Relaxed surfaces of KBe4P3 (P-43m)

Miller indices refer to the conventional cell with roughly a = 5.1 Å. A slab's termination, or an adsorbate's site, needn't be the most stable one. Unless it was free, the lattice is the bulk crystal's, which may come from another functional.

A (211) slab (20 Be, 5 K and 15 P atoms), relaxed in r2SCAN with the first 14 atoms held:
40
Lattice="7.3472 0 0 0 8.9984 0 0 0 26.1647" pbc="T T F"
Be 1.325 5.458 11.257
Be 6.022 5.458 11.257
Be 3.674 8.457 11.431
K 0 1.5 12.022
P 3.674 1.5 12.022
Be 0 7.622 12.022
P 1.837 4.499 13.082
P 5.51 4.499 13.082
Be 2.348 2.458 13.378
Be 4.999 2.458 13.378
Be 0 5.458 13.552
Be 3.674 4.622 14.143
P 0 7.499 14.143
K 3.674 7.499 14.143
P 3.689 0.602 7.79
K 0 7.462 8.317
P 2.014 1.875 8.758
P 5.364 1.876 8.758
Be 0.016 2.734 8.815
K 3.68 5.101 9.168
Be 2.497 0.028 9.619
Be 4.871 0.037 9.627
P 0.019 4.532 9.82
Be 3.691 2.047 10.04
P 1.858 7.531 10.94
P 5.499 7.549 10.97
Be 1.642 5.623 14.864
P 1.636 1.677 15.108
P 5.16 1.491 15.539
Be 1.197 8.687 15.564
Be 3.344 2.72 15.753
Be 6.239 8.439 15.776
Be 7.17 1.364 15.899
P 3.051 4.858 16.201
K 6.405 4.532 16.553
Be 4.236 8.997 16.964
Be 3.765 6.573 17.261
P 2.344 8.123 17.371
Be 0.26 8.193 17.398
P 5.635 7.556 17.66

A (211) slab (20 Be, 5 K and 15 P atoms), relaxed in r2SCAN with the first 13 atoms held:
40
Lattice="7.3472 0 0 0 8.9984 0 0 0 25.1042" pbc="T T F"
Be 0 4.622 10.961
K 0 7.499 10.961
P 3.674 7.499 10.961
P 1.837 1.5 12.022
P 5.51 1.5 12.022
Be 2.348 8.457 12.317
Be 4.999 8.457 12.317
Be 0 2.458 12.492
Be 3.674 1.623 13.082
P 0 4.499 13.082
K 3.674 4.499 13.082
P 1.837 7.499 14.143
P 5.51 7.499 14.143
K 3.674 1.638 7.553
P 1.882 7.712 7.714
P 5.465 7.712 7.714
Be 0 8.56 8.048
Be 1.672 5.92 8.522
Be 5.676 5.92 8.522
P 0 1.541 8.822
Be 3.674 7.753 8.827
P 1.862 4.457 9.913
P 5.485 4.457 9.913
Be 1.414 2.356 10.115
Be 5.933 2.356 10.115
Be 3.674 5.467 10.375
Be 1.244 5.513 14.473
Be 6.104 5.513 14.473
Be 3.674 8.325 14.573
K 0 1.423 15.185
P 3.674 1.414 15.274
Be 0 7.601 15.272
Be 2.543 2.907 15.98
Be 4.804 2.907 15.98
P 1.702 4.646 16.439
P 5.645 4.646 16.439
Be 3.674 4.826 16.507
Be 0 5.883 16.91
P 0 7.857 17.319
K 3.674 7.87 17.631

A (100) slab (24 Be, 6 K and 18 P atoms), relaxed in r2SCAN with the first 16 atoms held:
48
Lattice="7.3472 0 0 0 7.3472 0 0 0 29.4851" pbc="T T F"
Be 0 1.325 12.975
Be 3.674 2.348 12.975
Be 3.674 4.999 12.975
Be 0 6.022 12.975
P 1.837 1.837 13.912
P 5.51 1.837 13.912
P 1.837 5.51 13.912
P 5.51 5.51 13.912
Be 1.325 0 14.849
Be 6.022 0 14.849
Be 2.348 3.674 14.849
Be 4.999 3.674 14.849
P 0 0 16.51
K 3.674 0 16.51
K 0 3.674 16.51
P 3.674 3.674 16.51
Be 3.382 2.451 8.247
Be 3.965 4.898 8.248
Be 6.618 2.833 8.353
Be 0.729 4.515 8.352
P 5.128 1.422 8.578
P 1.338 2.362 8.584
P 6.009 4.985 8.584
P 2.218 5.926 8.577
Be 1.259 0.308 9.502
Be 6.089 7.039 9.502
Be 4.784 3.372 9.593
Be 2.563 3.976 9.593
P 0 0 11.217
K 3.674 0 11.388
P 3.673 3.674 11.364
K 0 3.674 11.466
Be 0.001 1.333 18.165
Be 3.673 2.334 18.172
Be 3.674 5.009 18.166
Be -0.001 6.011 18.172
P 1.835 1.833 19.077
P 5.513 1.835 19.075
P 1.838 5.508 19.075
P 5.509 5.509 19.077
Be 1.313 0.004 20.014
Be 6.034 0.006 20.014
Be 2.36 3.679 20.012
Be 4.987 3.679 20.012
P 3.674 3.558 21.579
P 0 7.233 21.582
K 0 3.283 21.853
K 3.674 6.955 21.853

A (210) slab (40 Be, 10 K and 30 P atoms), relaxed in r2SCAN with the first 32 atoms held:
80
Lattice="10.3905 0 0 0 11.6169 0 0 0 27.5959" pbc="T T F"
Be 4.258 8.036 12.008
Be 9.453 8.036 12.008
P 0 3.485 12.427
P 5.195 3.485 12.427
P 2.598 9.294 12.427
P 7.793 9.294 12.427
Be 4.258 10.551 12.846
Be 9.453 10.551 12.846
Be 0.937 5.066 13.493
Be 6.132 5.066 13.493
K 2.598 1.162 13.588
K 7.793 1.162 13.588
P 0 6.97 13.588
P 5.195 6.97 13.588
Be 0.937 8.874 13.684
Be 6.132 8.874 13.684
Be 4.258 3.39 14.331
Be 9.453 3.39 14.331
P 2.598 4.647 14.75
P 7.793 4.647 14.75
P 0 10.455 14.75
P 5.195 10.455 14.75
Be 4.258 5.904 15.169
Be 9.453 5.904 15.169
Be 0.937 0.419 15.816
Be 6.132 0.419 15.816
P 0 2.323 15.912
P 5.195 2.323 15.912
K 2.598 8.132 15.912
K 7.793 8.132 15.912
Be 0.937 4.228 16.007
Be 6.132 4.228 16.007
P 5.973 1.239 8.094
Be 1.828 4.075 8.625
P 10.387 5.025 8.631
Be 5.58 3.136 8.668
K 2.869 9.877 8.779
K 7.92 10.399 8.882
P 3.948 4.477 8.967
P 1.069 2.148 9.074
Be 0.092 6.88 9.215
Be 4.753 6.281 9.458
P 7.376 2.243 9.634
Be 4.622 0.828 9.663
Be 9.494 1.49 9.858
P 5.192 8.093 10.021
P 10.284 8.601 10.057
Be 0.064 3.789 10.302
P 2.723 1.381 10.351
Be 3.942 3.242 10.733
K 7.743 5.528 10.928
Be 6.176 9.583 11.14
Be 0.986 9.958 11.185
P 10.142 0.096 11.289
Be 6.103 1.897 11.334
K 2.208 6.218 11.286
Be 0.872 1.876 11.363
P 5.396 11.538 11.397
Be 4.351 10.368 16.698
Be 9.544 10.375 16.704
Be 4.321 0.901 17.013
Be 9.521 0.897 17.017
P 0.05 5.803 17.114
P 5.254 5.801 17.119
P 2.582 11.566 17.153
P 7.778 11.568 17.152
Be 0.848 10.982 17.929
Be 6.046 10.973 17.931
K 2.644 3.23 18.156
K 7.816 3.217 18.165
Be 3.767 6.191 18.388
Be 8.953 6.187 18.388
Be 0.909 7.311 18.351
Be 6.103 7.313 18.356
P 5.125 9.217 18.392
P 10.331 9.218 18.384
Be 3.509 8.448 19.278
Be 8.714 8.451 19.271
P 2.432 6.822 19.716
P 7.631 6.832 19.72

A (310) slab (56 Be, 14 K and 42 P atoms), relaxed in r2SCAN with the first 36 atoms held:
112
Lattice="10.3905 0 0 0 16.4287 0 0 0 27.0601" pbc="T T F"
K 2.598 4.929 11.887
K 7.793 4.929 11.887
P 2.598 13.143 11.887
P 7.793 13.143 11.887
Be 0.937 8.807 12.345
Be 6.132 8.807 12.345
Be 4.258 14.328 12.48
Be 9.453 14.328 12.48
P 0 2.464 12.709
P 5.195 2.464 12.709
P 0 10.679 12.709
P 5.195 10.679 12.709
Be 4.258 7.029 12.937
Be 9.453 7.029 12.937
Be 0.937 12.55 13.072
Be 6.132 12.55 13.072
K 2.598 0 13.53
K 7.793 0 13.53
P 2.598 8.214 13.53
P 7.793 8.214 13.53
Be 0.937 3.878 13.988
Be 6.132 3.878 13.988
Be 4.258 9.4 14.123
Be 9.453 9.4 14.123
P 0 5.75 14.351
P 5.195 5.75 14.351
P 0 13.964 14.351
P 5.195 13.964 14.351
Be 4.258 2.101 14.58
Be 9.453 2.101 14.58
Be 0.937 7.622 14.715
Be 6.132 7.622 14.715
P 2.598 3.286 15.173
P 7.793 3.286 15.173
K 2.598 11.5 15.173
K 7.793 11.5 15.173
P 8.083 9.426 8.12
K 7.896 14.25 8.279
P 2.293 6.999 8.353
K 2.776 14.067 8.391
Be 3.292 5.299 8.521
Be 6.563 10.676 8.648
Be 9.302 10.965 8.63
P 7.615 5.786 8.653
P 0.067 16.257 8.733
Be 6.636 3.962 8.927
Be 8.749 4.069 8.999
Be 0.947 1.844 9.118
P 0.366 3.881 9.267
P 4.636 4.045 9.335
Be 8.696 7.649 9.299
P 5.244 12.133 9.257
P 0.01 12.462 9.282
Be 0.84 6.034 9.597
Be 9.014 0.726 9.734
Be 5.808 5.853 9.727
Be 3.685 7.332 9.742
K 2.129 10.116 9.817
P 7.691 2.275 10.005
P 2.617 1.475 10.282
Be 3.883 16.421 10.512
Be 6.166 13.504 10.63
Be 9.638 2.889 10.808
Be 0.826 13.671 10.834
Be 4.161 2.714 10.896
P 10.189 7.377 10.919
P 5.223 7.409 11.021
P 5.564 15.553 11.028
P 10.355 15.749 10.999
K 7.942 10.041 11.122
Be 4.306 11.902 11.212
Be 6.168 1.223 11.279
Be 9.606 12.144 11.321
Be 0.932 1.075 11.505
Be 6.127 15.354 15.555
Be 4.411 4.285 15.739
Be 9.501 4.527 15.848
Be 0.973 15.206 15.781
K 2.747 6.388 15.938
P 0.369 0.876 16.032
P 0.028 9.02 16.039
P 5.16 0.68 16.061
P 4.994 9.052 16.141
Be 6.021 2.757 16.226
Be 9.356 13.714 16.165
Be 4.443 13.54 16.252
Be 0.97 2.925 16.431
Be 9.079 0.007 16.548
P 7.813 14.954 16.778
P 2.496 14.153 17.055
K 7.324 6.313 17.243
Be 8.881 9.097 17.319
Be 0.613 10.576 17.333
Be 3.819 15.703 17.326
Be 6.035 10.395 17.463
P 9.831 12.384 17.725
P 5.205 3.966 17.778
P 0.049 4.296 17.803
Be 3.501 8.779 17.762
P 5.561 12.548 17.794
Be 6.142 14.585 17.942
Be 3.554 12.359 18.061
Be 1.441 12.467 18.133
P 5.262 0.171 18.328
Be 4.107 5.464 18.43
Be 1.368 5.753 18.412
P 2.42 10.642 18.407
Be 8.487 11.13 18.539
K 7.971 2.362 18.669
P 7.488 9.43 18.707
K 2.701 2.179 18.781
P 2.887 7.002 18.94

A (110) slab (48 Be, 12 K and 36 P atoms), relaxed in r2SCAN with the first 44 atoms held:
96
Lattice="10.3905 0 0 0 14.6943 0 0 0 27.0924" pbc="T T F"
P 0 1.837 11.454
P 5.195 1.837 11.454
P 0 5.51 11.454
P 5.195 5.51 11.454
P 0 9.184 11.454
P 5.195 9.184 11.454
P 0 12.858 11.454
P 5.195 12.858 11.454
Be 0.937 0 11.965
Be 6.132 0 11.965
Be 0.937 7.347 11.965
Be 6.132 7.347 11.965
P 2.598 0 13.29
P 7.793 0 13.29
Be 4.258 1.325 13.29
Be 9.453 1.325 13.29
K 2.598 3.674 13.29
K 7.793 3.674 13.29
Be 4.258 6.022 13.29
Be 9.453 6.022 13.29
P 2.598 7.347 13.29
P 7.793 7.347 13.29
Be 4.258 8.672 13.29
Be 9.453 8.672 13.29
K 2.598 11.021 13.29
K 7.793 11.021 13.29
Be 4.258 13.369 13.29
Be 9.453 13.369 13.29
Be 0.937 0 14.615
Be 6.132 0 14.615
Be 0.937 7.347 14.615
Be 6.132 7.347 14.615
P 0 1.837 15.127
P 5.195 1.837 15.127
P 0 5.51 15.127
P 5.195 5.51 15.127
P 0 9.184 15.127
P 5.195 9.184 15.127
P 0 12.858 15.127
P 5.195 12.858 15.127
Be 0.937 3.674 15.639
Be 6.132 3.674 15.639
Be 0.937 11.021 15.639
Be 6.132 11.021 15.639
P 9.804 2.261 7.477
P 8.808 4.242 7.761
Be 0.452 3.591 8.606
K 1.208 0.005 8.822
K 1.064 7.17 8.83
K 7.037 0.316 8.924
K 7.099 6.772 9.14
P 2.521 3.757 9.232
P 2.403 11.019 9.354
P 7.602 11.027 9.36
P 7.646 3.456 9.567
Be 9.448 2.361 9.69
Be 9.414 4.584 9.893
Be 3.657 2.472 10.304
Be 3.666 9.781 10.311
Be 8.854 9.812 10.342
Be 3.668 12.247 10.317
Be 3.574 5.024 10.385
Be 8.85 12.236 10.352
Be 0.792 3.655 10.758
Be 5.969 3.705 10.801
Be 0.847 11.022 10.812
Be 6.041 11.018 10.819
Be 8.941 2.68 16.248
Be 8.958 11.98 16.242
K 2.507 7.352 16.734
Be 4.13 4.88 16.841
Be 4.131 9.817 16.84
Be 4.255 2.202 16.946
P 2.571 3.439 16.895
P 2.572 11.258 16.893
Be 4.253 12.497 16.945
Be 9.614 5.104 17.113
Be 9.615 9.604 17.119
P 7.699 3.945 17.187
P 7.693 10.747 17.19
K 7.56 14.66 17.209
K 7.255 7.35 17.387
K 1.989 0.011 17.836
Be 5.944 3.765 18.512
Be 2.375 4.724 18.539
Be 2.371 9.98 18.543
Be 5.939 10.933 18.518
P 0.407 5.407 18.843
P 5.081 1.928 18.879
P 4.463 5.356 18.918
P 0.399 9.316 18.857
P 4.459 9.342 18.919
P 5.076 12.772 18.882
Be 5.231 0.003 19.092
Be 4.599 7.349 19.121
Be 0.364 7.361 19.146
